Relaxed structures from a DFT study of these cases:
- the H-O pair (interstitial H and interstitial O) in Al (Fm-3m); 108-site supercell
- interstitial H in Al (Fm-3m); 108-site supercell
- interstitial O in Al (Fm-3m); 108-site supercell

They can include metastable forms, forms that only their symmetry keeps from distorting, and reference structures, such as a clean host or a free molecule. Many lattices were held, and may come from another functional. Learned potentials proposed many of the starting structures, and made any amorphous part.

A supercell with interstitial H and interstitial O (108 Al, 1 H and 1 O atoms), relaxed in r2SCAN:
110
Lattice="0 0 11.9621 11.9621 0 0 0 11.9621 0" pbc="T T T"
Al 1.991 1.993 0.036
Al 6.021 1.989 0.04
Al 9.959 1.996 0.006
Al 3.987 3.997 0.039
Al 7.984 3.989 0.007
Al 11.937 3.992 0.025
Al 1.986 6.008 0.028
Al 5.986 5.986 0.005
Al 9.954 5.994 0.011
Al 3.985 7.985 0.003
Al 7.972 7.972 0
Al 11.941 7.976 0.021
Al 1.985 9.939 0.036
Al 5.986 9.961 0.005
Al 9.957 9.961 0.007
Al 3.985 11.944 0.016
Al 7.983 11.949 0.01
Al 11.926 11.952 0.037
Al 9.962 -0.001 2
Al 3.989 1.992 2.007
Al 7.987 1.988 2.006
Al 11.956 1.996 2.003
Al 1.992 3.989 2.01
Al 5.988 3.989 2.003
Al 9.958 3.991 2.004
Al 3.986 5.988 2
Al 7.976 5.985 1.995
Al 11.951 5.994 2.008
Al 1.986 7.98 2.013
Al 5.981 7.972 1.991
Al 9.962 7.975 2
Al 3.992 9.96 2.001
Al 7.978 9.962 1.997
Al 11.955 9.961 2.005
Al 5.991 11.949 2.002
Al 1.994 11.957 2.003
Al 7.981 -0.001 3.981
Al 1.992 1.992 3.974
Al 5.987 1.996 3.978
Al 9.956 1.988 3.975
Al 3.989 3.989 3.972
Al 7.985 3.991 3.977
Al 11.955 3.989 3.978
Al 1.995 5.988 3.981
Al 5.993 5.994 3.973
Al 9.967 5.985 3.986
Al 0 7.972 3.99
Al 3.995 7.98 3.968
Al 7.981 7.975 3.981
Al 1.989 9.96 3.98
Al 5.988 9.961 3.976
Al 9.965 9.962 3.984
Al 11.952 11.949 3.979
Al 3.987 11.957 3.978
Al 3.99 1.993 5.945
Al 11.922 1.989 5.941
Al 1.994 3.997 5.942
Al 3.997 9.939 5.945
Al 6.018 11.952 5.944
Al 7.984 1.996 5.975
Al 6.006 3.992 5.956
Al 9.959 3.989 5.974
Al 3.995 6.008 5.953
Al 7.989 5.994 5.97
Al 11.957 5.986 5.976
Al 1.996 7.985 5.978
Al 6.002 7.976 5.96
Al 9.971 7.972 5.981
Al 7.986 9.961 5.974
Al 11.957 9.961 5.976
Al 1.996 11.944 5.965
Al 9.96 11.949 5.971
Al 1.882 1.965 7.863
Al 4.073 4.076 7.889
Al 4.089 11.881 7.873
Al 6.017 1.993 7.972
Al 9.956 1.992 7.973
Al 7.991 3.989 7.973
Al 11.923 3.997 7.975
Al 1.996 6.019 7.977
Al 6.009 6.008 7.968
Al 9.962 5.988 7.976
Al 3.991 7.993 7.972
Al 7.994 7.98 7.968
Al 11.959 7.985 7.977
Al 6.017 9.939 7.966
Al 2.002 9.967 7.983
Al 9.961 9.96 7.97
Al 11.946 11.944 7.977
Al 7.984 11.957 7.975
H 2.991 0.779 8.972
O 2.991 2.998 8.972
Al 7.988 1.992 9.97
Al 11.926 1.993 9.971
Al 6.02 3.997 9.968
Al 9.953 3.989 9.97
Al 3.986 6.019 9.967
Al 7.981 5.988 9.967
Al 11.934 6.008 9.976
Al 1.99 7.993 9.972
Al 5.984 7.985 9.966
Al 9.949 7.98 9.976
Al 11.926 9.939 9.978
Al 3.979 9.967 9.96
Al 7.982 9.96 9.973
Al 5.997 11.944 9.966
Al 9.959 11.957 9.968
Al 4.099 1.965 10.08
Al 1.908 4.076 10.054
Al 1.892 11.881 10.07

A supercell with interstitial H and interstitial O (108 Al, 1 H and 1 O atoms), relaxed in r2SCAN:
110
Lattice="0 0 11.9621 11.9621 0 0 0 11.9621 0" pbc="T T T"
Al 3.982 0.005 0.039
Al 7.998 0.009 0.023
Al 6.014 2.029 0.05
Al 9.984 2.006 0.01
Al 3.997 4.019 0.031
Al 7.998 4.008 0.02
Al 1.981 5.965 0.01
Al 5.984 5.988 0.008
Al 9.968 5.982 0
Al 3.978 7.951 0.023
Al 7.976 7.974 0.002
Al 11.942 7.952 0.02
Al 1.958 9.936 0.05
Al 5.975 9.974 0.026
Al 9.962 9.966 0.008
Al 11.931 11.953 0.031
Al 5.981 0.004 2.007
Al 9.972 0.004 2.008
Al 0.003 1.994 1.992
Al 3.991 2 2.003
Al 7.995 2.009 2.01
Al 1.994 3.985 1.992
Al 5.995 4.007 2.012
Al 9.975 3.993 1.999
Al 3.983 5.977 2.008
Al 7.977 5.986 1.996
Al 11.957 5.975 1.999
Al 1.978 7.954 2.01
Al 5.977 7.971 1.999
Al 9.963 7.972 1.996
Al 3.984 9.968 2.007
Al 7.978 9.973 1.999
Al 11.943 9.955 2.012
Al 1.987 11.959 2.003
Al 3.985 0.003 3.981
Al 11.947 0.005 3.973
Al 1.981 2.007 3.972
Al 5.983 2.003 3.978
Al 9.966 1.996 3.985
Al 3.982 4.003 3.973
Al 7.977 3.988 3.99
Al 11.955 3.995 3.979
Al 1.991 5.983 3.985
Al 5.987 5.975 3.98
Al 9.972 5.977 3.983
Al -0.001 7.972 3.99
Al 3.989 7.961 3.975
Al 7.988 7.961 3.975
Al 1.984 9.967 3.978
Al 5.986 9.964 3.967
Al 9.974 9.962 3.98
Al 7.988 11.96 3.975
Al 1.952 0.008 5.947
Al 3.979 2.035 5.947
Al 3.99 9.936 5.922
Al 6.013 11.959 5.922
Al 7.982 1.998 5.979
Al 11.936 2.009 5.954
Al 1.978 4.014 5.954
Al 5.979 3.996 5.979
Al 9.964 3.991 5.979
Al 3.99 5.975 5.978
Al 7.989 5.97 5.971
Al 11.958 5.985 5.979
Al 1.989 7.968 5.979
Al 5.992 7.95 5.958
Al 9.979 7.961 5.971
Al 7.999 9.957 5.958
Al 11.953 9.971 5.979
Al 9.974 11.96 5.978
Al 3.971 0.016 7.729
Al 1.934 2.053 7.906
Al 6.052 9.897 7.903
Al 8.004 0.003 7.977
Al 11.956 0.001 7.979
Al 5.988 2.031 7.975
Al 9.98 1.997 7.977
Al 3.986 3.993 7.979
Al 7.984 3.996 7.978
Al 11.942 4.008 7.966
Al 1.99 5.97 7.977
Al 5.982 5.972 7.974
Al 9.975 5.975 7.97
Al 3.984 7.946 7.977
Al 7.997 7.952 7.967
Al 11.953 7.965 7.978
Al 1.956 9.962 7.975
Al 9.977 9.967 7.974
H 3.081 0.907 9.017
O 4.946 11.003 8.972
Al 9.983 0.001 9.969
Al 0.01 1.989 9.962
Al 8.007 2.021 9.977
Al 4.074 2.103 10.045
Al 1.998 3.978 9.962
Al 6.013 4.03 9.978
Al 9.983 3.996 9.975
Al 3.987 5.967 9.969
Al 7.987 5.983 9.968
Al 11.954 5.966 9.975
Al 1.966 7.943 9.977
Al 5.976 7.953 9.967
Al 9.966 7.963 9.968
Al 11.92 9.937 9.978
Al 7.997 9.973 9.967
Al 1.884 11.875 10.045
Al 6.06 0.096 10.052
Al 3.891 9.89 10.052
Al 1.999 1.988 11.959
Al 0.006 3.982 11.959

A supercell with interstitial H and interstitial O (108 Al, 1 H and 1 O atoms), relaxed in r2SCAN:
110
Lattice="0 0 11.9621 11.9621 0 0 0 11.9621 0" pbc="T T T"
Al 3.99 0.002 0.005
Al 7.964 0.006 0.01
Al 1.996 1.996 0.005
Al 5.998 1.998 0.017
Al 9.956 2.006 0.011
Al 3.992 4.005 0.017
Al 7.974 3.996 0.009
Al 11.958 3.994 0.007
Al 1.999 5.97 0.01
Al 5.99 5.981 0.009
Al 9.966 5.981 -0.001
Al 3.999 7.962 0.011
Al 7.975 7.973 -0.001
Al 11.959 7.961 0.011
Al 1.989 9.944 0.037
Al 5.988 9.965 0.007
Al 9.955 9.965 0.011
Al 11.937 11.958 0.037
Al 1.996 0.002 1.981
Al 5.991 0.006 1.983
Al 0.003 1.999 1.988
Al 4 2.006 1.982
Al 7.979 1.995 1.998
Al 1.999 3.997 1.983
Al 5.99 3.996 1.993
Al 9.966 3.987 1.994
Al 3.988 5.985 1.998
Al 7.971 5.977 1.99
Al 11.956 5.97 1.983
Al 1.991 7.964 1.993
Al 5.98 7.973 1.994
Al 9.953 7.959 1.984
Al 3.993 9.971 1.988
Al 7.964 9.962 1.983
Al 11.956 9.963 1.99
Al 9.958 11.96 1.993
Al 0.001 0.001 3.958
Al 4.013 0.007 3.963
Al 2.001 2.019 3.963
Al 5.992 2.006 3.975
Al 9.961 1.998 3.98
Al 3.999 3.999 3.975
Al 7.975 3.987 3.985
Al 11.959 3.998 3.974
Al 1.991 5.98 3.977
Al 5.98 5.981 3.985
Al 9.953 5.971 3.972
Al 11.955 7.949 3.962
Al 3.992 7.967 3.98
Al 7.965 7.959 3.972
Al 1.994 9.97 3.958
Al 5.992 9.965 3.974
Al 9.943 9.961 3.962
Al 7.974 11.96 3.977
Al 2.082 0.089 5.901
Al 11.881 9.888 5.9
Al 9.939 0.001 5.982
Al 4.009 2.015 5.983
Al 7.969 1.999 5.984
Al 11.941 2.029 5.96
Al 1.989 4.024 5.956
Al 5.988 3.994 5.977
Al 9.955 3.998 5.978
Al 3.993 5.975 5.984
Al 7.964 5.97 5.975
Al 11.956 5.977 5.975
Al 1.994 7.945 5.982
Al 9.943 7.949 5.974
Al 5.992 7.961 5.978
Al 4.023 9.947 5.96
Al 7.971 9.963 5.975
Al 6.018 11.958 5.956
O 1.003 10.971 6.984
Al 1.925 2.105 7.906
Al 4.098 11.893 7.906
Al 7.962 0.002 7.977
Al 5.986 1.996 7.977
Al 9.944 2.019 7.982
Al 3.99 3.992 7.977
Al 7.964 3.997 7.98
Al 11.937 4.024 7.97
Al 1.996 5.969 7.977
Al 5.991 5.97 7.98
Al 9.958 5.98 7.972
Al 0.001 7.945 7.975
Al 4.013 7.95 7.982
Al 7.974 7.964 7.972
Al 6.018 9.944 7.97
Al 9.939 9.97 7.975
Al 11.882 0.089 8.063
Al 2.082 9.888 8.063
H 2.985 0.991 8.966
Al 5.986 0.002 9.971
Al 9.944 0.007 9.994
Al 0.002 2.015 9.99
Al 7.964 2.006 9.981
Al 4.05 2.056 10.031
Al 1.996 3.992 9.971
Al 5.998 4.005 9.973
Al 9.956 3.999 9.98
Al 0.003 5.975 9.974
Al 4 5.97 9.981
Al 7.979 5.985 9.969
Al 2.001 7.95 9.994
Al 5.992 7.962 9.98
Al 9.961 7.967 9.973
Al 11.941 9.947 10.004
Al 4.009 9.97 9.99
Al 7.969 9.971 9.974
Al 1.925 11.893 10.08

A supercell with interstitial H and interstitial O (108 Al, 1 H and 1 O atoms), relaxed in r2SCAN:
110
Lattice="0 0 11.9621 11.9621 0 0 0 11.9621 0" pbc="T T T"
Al 1.996 1.996 0.029
Al 6 1.989 0.019
Al 9.965 1.996 0.008
Al 7.983 3.984 0.01
Al 11.933 3.995 0.025
Al 1.989 6 0.019
Al 5.993 5.993 0.012
Al 9.957 5.995 0.014
Al 3.984 7.983 0.01
Al 11.949 7.986 0.013
Al 1.996 9.965 0.008
Al 5.995 9.957 0.014
Al 9.969 9.969 0.003
Al 3.995 11.933 0.025
Al 7.986 11.949 0.013
Al 11.959 11.959 0.005
Al 3.966 3.966 0.093
Al 3.988 1.982 2.02
Al 7.982 1.987 2.001
Al 11.954 1.991 2
Al 1.982 3.988 2.02
Al 5.991 3.984 2.002
Al 9.961 3.993 2.006
Al 3.984 5.991 2.002
Al 7.973 5.978 1.992
Al 11.949 5.994 2.005
Al 1.987 7.982 2.001
Al 5.978 7.973 1.992
Al 9.962 7.981 2
Al 3.993 9.961 2.006
Al 7.981 9.962 2
Al 11.96 9.967 1.995
Al 5.994 11.949 2.005
Al 1.991 11.954 2
Al 9.967 11.96 1.995
Al 1.992 1.992 3.978
Al 5.989 1.996 3.984
Al 9.958 1.985 3.977
Al 3.992 3.992 3.969
Al 7.987 3.993 3.98
Al 11.953 3.985 3.985
Al 1.996 5.989 3.984
Al 5.995 5.995 3.976
Al 9.969 5.984 3.988
Al 3.993 7.987 3.98
Al 7.981 7.981 3.98
Al 11.96 7.976 3.986
Al 1.985 9.958 3.977
Al 5.984 9.969 3.988
Al 9.964 9.964 3.983
Al 11.946 11.946 3.973
Al 3.985 11.953 3.985
Al 7.976 11.96 3.986
Al 3.99 1.994 5.95
Al 7.981 1.991 5.973
Al 11.937 1.984 5.956
Al 1.994 3.99 5.95
Al 6.006 3.995 5.952
Al 9.966 3.985 5.972
Al 3.995 6.006 5.952
Al 7.986 5.994 5.968
Al 11.959 5.986 5.978
Al 1.991 7.981 5.973
Al 5.994 7.986 5.968
Al 9.967 7.976 5.978
Al 3.985 9.966 5.972
Al 7.976 9.967 5.978
Al 11.946 9.955 5.965
Al 1.984 11.937 5.956
Al 9.955 11.946 5.965
Al 5.986 11.959 5.978
Al 1.91 1.91 7.891
Al 4.067 4.067 7.878
Al 6.01 1.996 7.977
Al 9.959 1.992 7.973
Al 8.001 3.988 7.963
Al 11.931 3.99 7.975
Al 1.996 6.01 7.977
Al 6 6 7.971
Al 9.965 5.989 7.977
Al 3.988 8.001 7.963
Al 7.982 7.982 7.968
Al 11.954 7.981 7.972
Al 1.992 9.959 7.973
Al 5.989 9.965 7.977
Al 9.958 9.958 7.966
Al 3.99 11.931 7.975
Al 11.937 11.937 7.965
Al 7.981 11.954 7.972
O 2.988 2.988 8.969
Al 6.074 3.966 9.947
Al 3.966 6.074 9.947
Al 4.067 1.897 10.048
Al 8.001 1.982 9.969
Al 11.931 1.994 9.971
Al 9.95 3.992 9.973
Al 1.897 4.067 10.048
Al 7.983 5.991 9.965
Al 11.933 6.006 9.976
Al 1.982 8.001 9.969
Al 5.991 7.983 9.965
Al 9.961 7.987 9.974
Al 3.992 9.95 9.973
Al 7.987 9.961 9.974
Al 11.953 9.966 9.966
Al 1.994 11.931 9.971
Al 6.006 11.933 9.976
Al 9.966 11.953 9.966
H 4.3 4.3 10.281
Al 7.973 7.973 11.959
